Relaxed structures: Fddd Sc2Te3(001) on P42/mnm SnO2(100)

2 cells of Sc2Te3(001) on 6 of SnO2(100), with [100] along [01-2]; the film is strained by −0.4% and −5.0% in the plane and +1.8% along its normal. The learned potential PET-MAD placed the film on the substrate, for up to three pairs of terminations. DFT then relaxed up to 6 Å on each side of the interface, with the rest of the substrate held and the rest of the film rigid, and the same atoms of each slab alone.

The interface (96 O, 32 Sc, 48 Sn and 48 Te atoms), relaxed in r2SCAN+rVV10:
224
Lattice="6.4097 4.7519 0 -6.4097 9.5039 0 0 0 57.6" pbc="T T F"
O -0.001 1.725 6.829
O -3.206 6.477 6.829
O -0.001 6.477 6.829
O 3.204 6.477 6.829
O -3.206 11.229 6.829
O -0.001 11.229 6.829
Sn 1.601 2.321 7.863
Sn -1.603 7.073 7.863
Sn 1.601 7.073 7.863
Sn 4.806 7.073 7.863
Sn -1.603 11.825 7.863
Sn 1.601 11.825 7.863
O 0 3.425 8.722
O 3.205 3.425 8.722
O -3.205 8.177 8.722
O 0 8.177 8.722
O 3.205 8.177 8.722
O 0 12.929 8.722
O -1.604 5.725 9.38
O 1.601 5.725 9.38
O 4.806 5.725 9.38
O -4.809 10.477 9.38
O -1.604 10.477 9.38
O 1.601 10.477 9.38
Sn -0.001 0.005 10.265
Sn -3.206 4.757 10.265
Sn -0.001 4.757 10.265
Sn 3.203 4.757 10.265
Sn -3.206 9.509 10.265
Sn -0.001 9.509 10.265
O -1.604 3.822 11.173
O 1.601 3.822 11.173
O 4.806 3.822 11.173
O -4.809 8.574 11.173
O -1.604 8.574 11.173
O 1.601 8.574 11.173
O 0 1.451 11.724
O -3.205 6.203 11.724
O 0 6.203 11.724
O 3.205 6.203 11.724
O -3.205 10.955 11.724
O 0 10.955 11.724
Sn -1.602 2.376 12.637
Sn 1.602 2.376 12.637
Sn -4.807 7.128 12.637
Sn -1.602 7.128 12.637
Sn 1.602 7.128 12.637
Sn -1.602 11.88 12.637
O 0 3.3 13.56
O 3.205 3.3 13.56
O -3.205 8.052 13.56
O 0 8.052 13.56
O 3.205 8.052 13.56
O 0 12.803 13.56
O -1.602 5.676 14.089
O 1.602 5.676 14.089
O 4.807 5.676 14.089
O -4.807 10.427 14.089
O -1.602 10.427 14.089
O 1.602 10.427 14.089
Sn 0 0 15.013
Sn -3.205 4.752 15.013
Sn 0 4.752 15.013
Sn 3.205 4.752 15.013
Sn -3.205 9.504 15.013
Sn 0 9.504 15.013
O -1.602 3.828 15.936
O 1.602 3.828 15.936
O 4.807 3.828 15.936
O -4.807 8.58 15.936
O -1.602 8.58 15.936
O 1.602 8.58 15.936
O 0 1.452 16.465
O -3.205 6.204 16.465
O 0 6.204 16.465
O 3.205 6.204 16.465
O -3.205 10.956 16.465
O 0 10.956 16.465
Sn -1.602 2.376 17.389
Sn 1.602 2.376 17.389
Sn -4.807 7.128 17.389
Sn -1.602 7.128 17.389
Sn 1.602 7.128 17.389
Sn -1.602 11.88 17.389
O 0 3.3 18.312
O 3.205 3.3 18.312
O -3.205 8.052 18.312
O 0 8.052 18.312
O 3.205 8.052 18.312
O 0 12.803 18.312
O -1.602 5.676 18.841
O 1.602 5.676 18.841
O 4.807 5.676 18.841
O -4.807 10.427 18.841
O -1.602 10.427 18.841
O 1.602 10.427 18.841
Sn 0 0 19.765
Sn -3.205 4.752 19.765
Sn 0 4.752 19.765
Sn 3.205 4.752 19.765
Sn -3.205 9.504 19.765
Sn 0 9.504 19.765
O -1.598 3.816 20.672
O 1.596 3.827 20.66
O 4.806 3.832 20.693
O -4.807 8.58 20.715
O -1.6 8.59 20.691
O 1.603 8.593 20.686
O -0.031 1.454 21.217
O 0.015 6.199 21.232
O 3.19 6.189 21.245
O -3.234 10.935 21.241
O 0.023 10.956 21.224
O -3.174 6.199 21.251
Sn 1.558 2.401 22.091
Sn 4.793 7.123 22.14
Sn -1.589 11.886 22.129
Sn -1.563 7.157 22.154
Sn 1.595 7.177 22.158
Sn 1.617 11.838 22.175
O 3.158 3.298 23.005
O 3.241 8.134 22.992
O -0.024 3.365 23.051
O -3.2 8.06 23.085
O 0.01 8.082 23.111
O 0.022 12.808 23.086
O -1.62 10.416 23.501
O 1.642 5.781 23.649
O 1.412 1.078 23.654
O -1.549 5.78 23.693
O 4.77 5.803 23.736
O 1.707 10.474 23.747
Sn -3.338 9.67 24.261
Sn -3.125 4.708 24.518
Sn 3.193 4.661 24.5
Sn 0.079 4.759 24.523
Sn -0.11 14.165 24.652
Sn -0.048 9.553 24.764
O 4.706 3.715 25.355
O -4.819 8.798 25.531
O 1.624 4.111 25.611
O -1.425 4.304 25.741
O 2.546 8.126 25.798
O -2.428 9.82 25.968
Sc -3.642 9.001 27.225
Sc 3.824 8.29 27.259
Te -0.755 1.23 27.48
Te 2.18 10.795 27.574
Te -0.884 7.843 27.687
Te 2.969 2.766 27.851
Te 2.273 7.021 29.536
Te -1.166 11.763 29.464
Sc 0.585 9.312 29.562
Te -0.847 4.57 29.652
Sc 3.904 4.786 29.698
Sc 0.763 2.229 29.764
Sc -2.473 6.899 29.767
Te -4.329 9.154 30.047
Sc 3.878 8.21 31.714
Te 2.17 10.523 31.731
Te 2.299 3.518 31.836
Te 5.473 5.799 31.822
Te -0.919 8.203 31.808
Sc -2.557 10.576 31.811
Sc 0.666 2.269 33.925
Te -0.938 4.673 33.886
Te 2.267 6.992 33.889
Te -4.143 9.368 33.889
Sc 0.666 9.397 33.925
Te -0.938 11.801 33.886
Te 2.316 3.484 35.987
Sc 0.665 5.831 36.007
Te 5.432 5.808 35.989
Te -0.978 8.184 35.989
Sc 3.869 8.207 35.967
Sc -2.54 10.583 35.967
Te 2.316 10.612 35.987
Sc 0.665 12.959 36.007
Sc 0.668 2.269 38.054
Te -0.971 4.659 38.084
Te 2.302 7.003 38.085
Te -4.108 9.379 38.085
Sc 0.668 9.397 38.054
Te -0.971 11.787 38.084
Te 2.296 3.444 40.181
Sc 0.666 5.833 40.212
Te 5.445 5.848 40.184
Te -0.965 8.224 40.184
Te 2.296 10.572 40.181
Sc 0.666 12.961 40.212
Sc 0.666 2.268 42.261
Te -0.98 4.621 42.28
Sc 3.871 4.644 42.298
Sc -2.539 7.02 42.298
Te 2.318 7.047 42.276
Te -4.091 9.423 42.276
Sc 0.666 9.396 42.261
Te -0.98 11.749 42.28
Sc 0.667 5.832 44.342
Sc 0.667 12.96 44.342
Te 2.268 3.428 44.38
Te 5.472 5.858 44.379
Te -0.938 8.234 44.379
Te 2.268 10.556 44.38
Sc 3.87 4.644 46.416
Sc -2.54 7.02 46.416
Te -0.943 4.633 46.468
Te 2.275 7.031 46.466
Te -4.135 9.407 46.466
Te -0.943 11.761 46.468
Te 2.143 3.378 48.418
Te 5.601 5.917 48.413
Te -0.809 8.293 48.413
Te 2.143 10.507 48.418
Sc 0.663 5.834 48.611
Sc 3.867 8.21 48.649
Sc -2.542 10.586 48.649
Sc 0.663 12.962 48.611
Sc 3.87 4.649 50.164
Sc -2.539 7.025 50.164
Te -1.011 4.753 50.728
Te 2.336 6.909 50.727
Te -4.073 9.285 50.727
Te -1.011 11.881 50.728

The strained slab of Fddd Sc2Te3(001) alone (32 Sc and 48 Te atoms), relaxed in r2SCAN+rVV10:
80
Lattice="6.4097 4.7519 0 -6.4097 9.5039 0 0 0 38.4" pbc="T T F"
Te 2.353 3.436 7.594
Te 5.404 6.032 7.594
Te -1.006 8.408 7.594
Te 2.353 10.564 7.594
Sc 3.879 8.298 8.109
Sc -2.531 10.674 8.109
Sc 0.674 2.358 9.723
Sc 3.879 4.734 9.677
Sc -2.531 7.11 9.677
Sc 0.674 9.486 9.723
Te -0.812 4.811 9.887
Te 2.159 7.033 9.886
Te -4.25 9.409 9.886
Te -0.812 11.939 9.887
Te 2.277 3.559 11.853
Te 5.481 5.908 11.854
Te -0.929 8.284 11.854
Sc 3.878 8.297 11.903
Sc -2.531 10.673 11.903
Te 2.277 10.687 11.853
Sc 0.675 2.358 13.991
Te -0.929 4.762 13.953
Te 2.276 7.081 13.955
Te -4.133 9.457 13.955
Sc 0.675 9.486 13.991
Te -0.929 11.89 13.953
Sc 3.878 8.296 16.033
Sc -2.531 10.672 16.033
Te 2.325 3.573 16.053
Sc 0.674 5.92 16.074
Te 5.441 5.897 16.055
Te -0.969 8.273 16.055
Te 2.325 10.701 16.053
Sc 0.674 13.048 16.074
Sc 0.677 2.358 18.12
Sc 0.677 9.486 18.12
Te -0.962 4.748 18.15
Te 2.311 7.092 18.151
Te -4.099 9.468 18.151
Te -0.962 11.876 18.15
Te 2.306 3.533 20.248
Te 2.306 10.661 20.248
Sc 0.675 5.922 20.278
Te 5.454 5.937 20.25
Te -0.956 8.313 20.25
Sc 0.675 13.05 20.278
Sc 0.675 2.357 22.328
Te -0.971 4.71 22.347
Te 2.328 7.136 22.342
Te -4.082 9.512 22.342
Sc 0.675 9.485 22.328
Te -0.971 11.838 22.347
Sc 3.88 4.732 22.364
Sc -2.53 7.109 22.364
Te 2.277 3.517 24.446
Sc 0.676 5.921 24.409
Te 5.481 5.947 24.445
Te -0.929 8.323 24.445
Te 2.277 10.645 24.446
Sc 0.676 13.049 24.409
Te -0.934 4.722 26.534
Sc 3.879 4.733 26.482
Sc -2.531 7.109 26.482
Te 2.284 7.12 26.532
Te -4.126 9.496 26.532
Te -0.934 11.85 26.534
Te -0.799 1.254 28.479
Te 2.152 3.467 28.484
Te -0.8 8.382 28.479
Te 2.152 10.595 28.484
Sc 0.672 5.923 28.677
Sc 3.876 8.299 28.715
Sc -2.533 10.675 28.715
Sc 0.672 13.051 28.677
Sc 3.879 4.738 30.23
Sc -2.53 7.114 30.23
Te -1.002 4.842 30.794
Te 2.345 6.998 30.793
Te -4.064 9.374 30.793
Te -1.002 11.97 30.794
